Relaxed structures: R-3 La4Ti3O12(0001) on R3m MoS2(0001)

1 cell of La4Ti3O12(0001) on 3 of MoS2(0001), with [11-20] along [10-10]; the film is strained by −0.8% and −0.8% in the plane and +0.8% along its normal. The learned potential PET-MAD placed the film on the substrate, for up to three pairs of terminations. DFT then relaxed up to 6 Å on each side of the interface, with the rest of the substrate held and the rest of the film rigid, and the same atoms of each slab alone.

The interface (12 La, 12 Mo, 36 O, 24 S and 9 Ti atoms), relaxed in r2SCAN+rVV10:
93
Lattice="0 5.5037 0 -4.7663 -2.7519 0 0 0 64" pbc="T T F"
S -3.18 -1.825 7.732
S -1.591 0.926 7.732
S -0.002 3.678 7.732
Mo -3.18 0.008 9.287
Mo -0.003 0.008 9.287
Mo -1.591 2.76 9.287
S -3.179 -1.824 10.841
S -1.591 0.927 10.841
S -0.002 3.679 10.841
S -3.178 0 13.876
S 0 0 13.876
S -1.589 2.752 13.876
Mo -1.589 -0.917 15.43
Mo -3.178 1.835 15.43
Mo 0 1.835 15.43
S -3.178 0 16.985
S 0 0 16.985
S -1.589 2.752 16.985
S -1.589 -0.917 20.078
S -3.178 1.835 20.078
S 0 1.835 20.078
Mo -3.178 -1.835 21.632
Mo -1.589 0.917 21.632
Mo 0 3.669 21.632
S -1.589 -0.917 23.188
S -3.178 1.835 23.188
S 0 1.835 23.188
S -4.753 0.889 26.272
S -1.58 0.882 26.273
S -3.174 3.642 26.272
Mo -3.169 -0.031 27.832
Mo -4.757 2.721 27.833
Mo -1.58 2.722 27.814
S -4.76 0.886 29.382
S -1.579 0.888 29.381
S -3.167 3.636 29.382
O -4.329 -1.215 32.241
O -1.582 -0.49 32.24
O -3.582 1.526 32.24
La -1.576 2.692 32.177
Ti -3.164 -0.06 33.048
La -4.753 2.692 34.197
O -2.077 1.169 34.383
O -0.007 3.019 34.383
O -2.643 3.886 34.383
Ti -1.575 2.691 35.51
O -0.513 1.47 36.569
O -3.16 2.381 36.571
O -1.049 4.218 36.571
La -3.164 -0.062 36.676
Ti -4.753 2.69 37.87
O -3.639 -1.574 38.697
O -1.617 0.282 38.696
O -4.236 1.105 38.697
La -1.575 2.691 39
La -3.165 -0.061 40.712
O -0.501 1.523 41.016
O -3.123 2.345 41.015
O -1.102 4.204 41.015
Ti -4.753 2.69 41.843
La -1.576 2.69 43.03
O -1.575 0.242 43.149
O -4.224 1.161 43.15
O -3.694 -1.593 43.151
Ti -3.164 -0.063 44.237
O -4.752 -0.364 45.324
O -2.632 1.466 45.323
O -2.106 4.218 45.323
La -4.753 2.69 45.442
Ti -1.576 2.69 46.631
O -1.058 1.105 47.457
O -3.206 3.034 47.456
O -0.461 3.929 47.458
La -3.164 -0.061 47.761
La -4.754 2.69 49.473
O -4.711 -0.407 49.776
O -2.691 1.452 49.776
O -2.09 4.275 49.777
Ti -1.576 2.69 50.603
La -3.165 -0.062 51.791
O -1.049 1.151 51.892
O -3.163 3.007 51.899
O -0.5 3.912 51.895
Ti -4.753 2.689 52.956
O -4.266 -1.294 54.096
O -1.547 -0.397 54.091
O -3.679 1.506 54.09
La -1.575 2.692 54.289
Ti -3.165 -0.058 55.43
O -4.751 0.375 56.219
O -1.994 1.1 56.218
O -2.744 3.855 56.221
La -4.751 2.698 56.263

The strained slab of R-3 La4Ti3O12(0001) alone (12 La, 36 O and 9 Ti atoms), relaxed in r2SCAN+rVV10:
57
Lattice="0 5.5037 0 -4.7663 -2.7519 0 0 0 38.4" pbc="T T F"
O -4.33 -1.226 7.202
O -1.576 -0.51 7.205
O -3.573 1.516 7.204
La -1.571 2.678 7.157
Ti -3.161 -0.074 8.002
La -4.75 2.678 9.162
O -2.073 1.158 9.345
O -0.006 3.005 9.341
O -2.638 3.871 9.344
Ti -1.572 2.679 10.473
O -0.509 1.46 11.532
O -3.155 2.37 11.534
O -1.044 4.208 11.53
La -3.16 -0.073 11.636
Ti -4.749 2.679 12.831
O -3.635 -1.586 13.658
O -1.613 0.271 13.657
O -4.232 1.094 13.658
La -1.571 2.679 13.961
La -3.161 -0.073 15.673
O -0.497 1.511 15.977
O -3.119 2.333 15.976
O -1.098 4.192 15.976
Ti -4.75 2.678 16.804
La -1.572 2.678 17.991
O -3.69 -1.604 18.113
O -1.571 0.231 18.111
O -4.221 1.149 18.111
Ti -3.16 -0.075 19.198
O -4.748 -0.376 20.285
O -2.628 1.455 20.284
O -2.102 4.207 20.285
La -4.749 2.679 20.403
Ti -1.572 2.679 21.592
O -1.054 1.094 22.419
O -3.202 3.023 22.418
O -0.457 3.918 22.419
La -3.16 -0.073 22.722
La -4.75 2.679 24.434
O -4.707 -0.419 24.737
O -2.687 1.44 24.737
O -2.086 4.263 24.738
Ti -1.572 2.678 25.565
La -3.161 -0.074 26.752
O -1.045 1.139 26.853
O -3.159 2.995 26.86
O -0.497 3.901 26.856
Ti -4.749 2.677 27.917
O -4.262 -1.306 29.057
O -1.543 -0.408 29.052
O -3.675 1.495 29.051
La -1.571 2.681 29.25
Ti -3.161 -0.069 30.391
O -4.747 0.363 31.18
O -1.99 1.088 31.179
La -4.747 2.687 31.224
O -2.74 3.843 31.182
